Relaxed structures: R-3 NaBiO3(0001) on P63/mmc MoTe2(0001)

3 cells of NaBiO3(0001) on 7 of MoTe2(0001), with [1-100] along [5-4-10]; the film is strained by −2.9% and −2.9% in the plane and +2.1% along its normal. The learned potential PET-MAD placed the film on the substrate, for up to three pairs of terminations. DFT then relaxed up to 6 Å on each side of the interface, with the rest of the substrate held and the rest of the film rigid, and the same atoms of each slab alone.

The interface (24 Bi, 28 Mo, 24 Na, 72 O and 56 Te atoms), relaxed in r2SCAN+rVV10:
204
Lattice="-1.7729 9.2123 0 -7.0916 -6.1415 0 0 0 61.44" pbc="T T F"
Te -7.097 -2.047 6.965
Te -3.551 -2.047 6.965
Te -5.324 1.024 6.965
Te -1.778 1.024 6.965
Te -7.097 4.094 6.965
Te -3.551 4.094 6.965
Te -1.778 7.165 6.965
Mo -7.099 -4.094 8.754
Mo -5.326 -1.023 8.754
Mo -1.78 -1.023 8.754
Mo -7.099 2.048 8.754
Mo -3.553 2.048 8.754
Mo -5.326 5.119 8.754
Mo -1.78 5.119 8.754
Te -7.098 -2.047 10.548
Te -3.552 -2.047 10.548
Te -5.325 1.023 10.548
Te -1.779 1.023 10.548
Te -7.098 4.094 10.548
Te -3.552 4.094 10.548
Te -1.779 7.165 10.548
Te -7.092 -4.094 14.026
Te -5.319 -1.024 14.026
Te -1.773 -1.024 14.026
Te -7.092 2.047 14.026
Te -3.546 2.047 14.026
Te -5.319 5.118 14.026
Te -1.773 5.118 14.026
Mo -7.092 -2.047 15.821
Mo -3.546 -2.047 15.821
Mo -5.319 1.024 15.821
Mo -1.773 1.024 15.821
Mo -7.092 4.094 15.821
Mo -3.546 4.094 15.821
Mo -1.773 7.165 15.821
Te -7.092 -4.094 17.616
Te -5.319 -1.024 17.616
Te -1.773 -1.024 17.616
Te -7.092 2.047 17.616
Te -3.546 2.047 17.616
Te -5.319 5.118 17.616
Te -1.773 5.118 17.616
Te -7.092 -2.047 21.145
Te -3.546 -2.047 21.145
Te -5.319 1.024 21.145
Te -1.773 1.024 21.145
Te -7.092 4.094 21.145
Te -3.546 4.094 21.145
Te -1.773 7.165 21.145
Mo -7.092 -4.094 22.941
Mo -5.319 -1.024 22.941
Mo -1.773 -1.024 22.941
Mo -7.092 2.047 22.941
Mo -3.546 2.047 22.941
Mo -5.319 5.118 22.941
Mo -1.773 5.118 22.941
Te -7.092 -2.047 24.736
Te -3.546 -2.047 24.736
Te -5.319 1.024 24.736
Te -1.773 1.024 24.736
Te -7.092 4.094 24.736
Te -3.546 4.094 24.736
Te -1.773 7.165 24.736
Te -7.083 -4.068 28.157
Te -5.321 -0.999 28.159
Te -1.766 -1.001 28.164
Te -7.078 2.067 28.154
Te -3.543 2.073 28.156
Te -5.32 5.133 28.158
Te -1.766 5.131 28.158
Mo -3.56 -2.033 29.944
Mo -1.767 1.066 29.946
Mo -1.747 7.177 29.943
Mo -7.085 -2.029 29.957
Mo -5.31 1.048 29.955
Mo -7.096 4.107 29.951
Mo -3.544 4.114 29.951
Te -1.765 -1.005 31.682
Te -5.325 5.144 31.736
Te -1.778 5.145 31.742
Te -7.086 -4.08 31.758
Te -5.306 -0.994 31.75
Te -7.085 2.06 31.755
Te -3.535 2.074 31.753
Na -7.12 -1.749 34.445
Na -5.342 3.367 34.476
Na -1.793 -0.708 34.654
O -5.737 -3.256 35.247
O -3.824 -1.153 35.244
O -6.488 0.207 35.244
O -1.163 1.269 35.243
O -7.352 2.953 35.246
O -2.176 6.949 35.233
O -3.973 1.857 35.267
O -2.026 3.963 35.258
O -4.711 5.318 35.261
Bi -6.523 -4.803 36.364
Bi -4.76 0.302 36.37
Bi -2.974 5.419 36.37
Bi -7.707 1.33 36.543
Bi -4.16 -2.766 36.553
Bi -2.39 2.354 36.565
O -8.721 2.782 37.643
O -5.158 -1.313 37.669
O -3.143 0.749 37.659
O -5.954 1.466 37.664
O -0.629 2.487 37.673
O -3.383 3.811 37.677
O -6.695 4.856 37.666
O -1.376 5.887 37.666
O -4.168 6.6 37.652
Na -7.118 -1.738 38.786
Na -1.795 -0.717 38.795
Na -5.345 3.376 38.787
Na -6.527 -4.809 39.543
Na -4.753 0.306 39.546
Na -2.98 5.427 39.546
O -5.964 -2.871 40.627
O -3.354 -1.149 40.625
O -6.714 -0.176 40.626
O -1.395 0.848 40.626
O -4.191 2.247 40.627
O -6.9 2.946 40.625
O -1.582 3.969 40.625
O -4.941 4.942 40.626
O -2.418 7.365 40.627
Bi -4.162 -2.763 41.64
Bi -7.707 1.332 41.64
Bi -2.389 2.355 41.64
Bi -7.118 -1.74 42.026
Bi -1.799 -0.717 42.026
Bi -5.345 3.378 42.026
O -5.315 -1.63 43.037
O -8.112 -0.233 43.039
O -2.793 0.791 43.039
O -6.151 1.762 43.039
O -0.832 2.786 43.039
O -3.542 3.488 43.037
O -6.339 4.885 43.039
O -4.378 6.88 43.039
O -1.769 8.606 43.037
Na -6.526 -4.811 44.119
Na -4.753 0.307 44.119
Na -2.98 5.425 44.119
Na -4.163 -2.762 44.869
Na -7.708 1.332 44.869
Na -2.39 2.356 44.869
O -6.123 -3.246 45.949
O -3.6 -0.824 45.95
O -6.309 -0.125 45.947
O -0.991 0.899 45.947
O -4.35 1.872 45.949
O -7.146 3.27 45.95
O -1.827 4.294 45.95
O -4.536 4.993 45.947
O -2.577 6.99 45.949
Bi -7.116 -1.739 46.963
Bi -1.798 -0.716 46.963
Bi -5.343 3.379 46.963
Bi -6.527 -4.811 47.348
Bi -4.754 0.307 47.348
Bi -2.981 5.425 47.348
O -7.521 -3.303 48.362
O -5.56 -1.309 48.361
O -2.951 0.417 48.359
O -5.748 1.814 48.362
O -3.787 3.809 48.361
O -6.497 4.512 48.359
O -1.178 5.535 48.359
O -3.975 6.932 48.362
O -2.014 8.927 48.361
Na -4.162 -2.764 49.441
Na -7.707 1.331 49.441
Na -2.389 2.354 49.441
Na -7.117 -1.738 50.198
Na -1.798 -0.715 50.198
Na -5.344 3.379 50.198
O -5.758 -3.226 51.299
O -3.768 -1.15 51.3
O -6.513 0.181 51.301
O -1.194 1.204 51.301
O -3.985 1.892 51.299
O -7.314 2.944 51.3
O -1.996 3.968 51.3
O -4.74 5.299 51.301
O -2.212 7.01 51.299
Bi -6.528 -4.81 52.42
Bi -4.755 0.308 52.42
Bi -2.982 5.426 52.42
Bi -4.165 -2.763 52.601
Bi -7.71 1.331 52.601
Bi -2.392 2.355 52.601
O -5.136 -1.316 53.715
O -3.159 0.786 53.713
O -5.971 1.449 53.713
O -0.653 2.473 53.713
O -8.682 2.779 53.715
O -3.364 3.802 53.715
O -6.705 4.881 53.713
O -1.386 5.904 53.713
O -4.199 6.567 53.713
Na -7.118 -1.741 54.583
Na -1.799 -0.717 54.583
Na -5.345 3.377 54.583

The strained slab of R-3 NaBiO3(0001) alone (24 Bi, 24 Na and 72 O atoms), relaxed in r2SCAN+rVV10:
120
Lattice="-1.7729 9.2123 0 -7.0916 -6.1415 0 0 0 33.6" pbc="T T F"
Na -7.119 -1.73 6.718
Na -1.8 -0.706 6.718
Na -5.346 3.388 6.718
O -5.758 -3.238 7.565
O -3.786 -1.131 7.565
O -6.493 0.203 7.565
O -1.174 1.226 7.565
O -3.985 1.88 7.566
O -7.332 2.963 7.565
O -2.013 3.987 7.565
O -4.72 5.32 7.565
O -2.212 6.998 7.565
Bi -6.528 -4.801 8.678
Bi -4.755 0.317 8.678
Bi -2.982 5.435 8.678
Bi -4.164 -2.754 8.857
Bi -7.71 1.34 8.857
Bi -2.391 2.365 8.857
O -5.152 -1.299 9.976
O -3.157 0.781 9.976
O -5.956 1.469 9.976
O -0.637 2.492 9.977
O -8.698 2.795 9.976
O -3.379 3.819 9.976
O -6.702 4.876 9.977
O -1.384 5.899 9.977
O -4.183 6.587 9.976
Na -7.119 -1.73 11.085
Na -1.801 -0.707 11.086
Na -5.346 3.388 11.086
Na -6.53 -4.802 11.851
Na -4.757 0.316 11.851
Na -2.984 5.434 11.851
O -5.967 -2.863 12.932
O -3.358 -1.141 12.929
O -6.718 -0.168 12.931
O -1.399 0.856 12.931
O -4.194 2.255 12.932
O -6.904 2.954 12.929
O -1.585 3.977 12.929
O -4.945 4.95 12.931
O -2.422 7.372 12.932
Bi -4.165 -2.755 13.944
Bi -7.711 1.339 13.944
Bi -2.392 2.363 13.944
Bi -7.122 -1.732 14.33
Bi -1.803 -0.709 14.33
Bi -5.349 3.385 14.33
O -5.319 -1.622 15.341
O -8.115 -0.225 15.343
O -2.796 0.799 15.343
O -6.155 1.77 15.343
O -0.836 2.794 15.343
O -3.546 3.496 15.341
O -6.342 4.893 15.343
O -4.382 6.888 15.343
O -1.773 8.614 15.341
Na -6.529 -4.803 16.423
Na -4.756 0.315 16.423
Na -2.983 5.433 16.423
Na -4.166 -2.755 17.173
Na -7.712 1.34 17.173
Na -2.393 2.363 17.173
O -6.127 -3.239 18.253
O -3.603 -0.816 18.254
O -6.313 -0.117 18.252
O -0.994 0.906 18.252
O -4.354 1.879 18.253
O -7.149 3.278 18.254
O -1.831 4.302 18.254
O -4.54 5.001 18.252
O -2.581 6.997 18.253
Bi -7.12 -1.731 19.267
Bi -1.801 -0.708 19.267
Bi -5.347 3.387 19.267
Bi -6.531 -4.803 19.652
Bi -4.758 0.315 19.652
Bi -2.985 5.433 19.652
O -7.524 -3.296 20.666
O -5.564 -1.301 20.666
O -2.955 0.425 20.663
O -5.751 1.822 20.666
O -3.791 3.817 20.666
O -6.5 4.52 20.663
O -1.182 5.543 20.663
O -3.978 6.94 20.666
O -2.018 8.935 20.666
Na -4.165 -2.756 21.746
Na -7.711 1.339 21.746
Na -2.392 2.362 21.746
Na -7.12 -1.731 22.502
Na -1.802 -0.707 22.502
Na -5.347 3.387 22.502
O -5.762 -3.218 23.603
O -3.772 -1.143 23.604
O -6.516 0.188 23.605
O -1.198 1.212 23.605
O -3.989 1.9 23.603
O -7.318 2.952 23.604
O -1.999 3.976 23.604
O -4.744 5.306 23.605
O -2.216 7.018 23.603
Bi -6.532 -4.802 24.724
Bi -4.759 0.316 24.724
Bi -2.986 5.434 24.724
Bi -4.168 -2.755 24.905
Bi -7.714 1.339 24.905
Bi -2.395 2.363 24.905
O -5.14 -1.308 26.02
O -3.163 0.794 26.017
O -5.975 1.457 26.017
O -0.656 2.48 26.017
O -8.686 2.787 26.02
O -3.367 3.81 26.02
O -6.709 4.889 26.017
O -1.39 5.912 26.017
O -4.202 6.575 26.017
Na -7.121 -1.733 26.888
Na -1.802 -0.709 26.888
Na -5.348 3.385 26.888
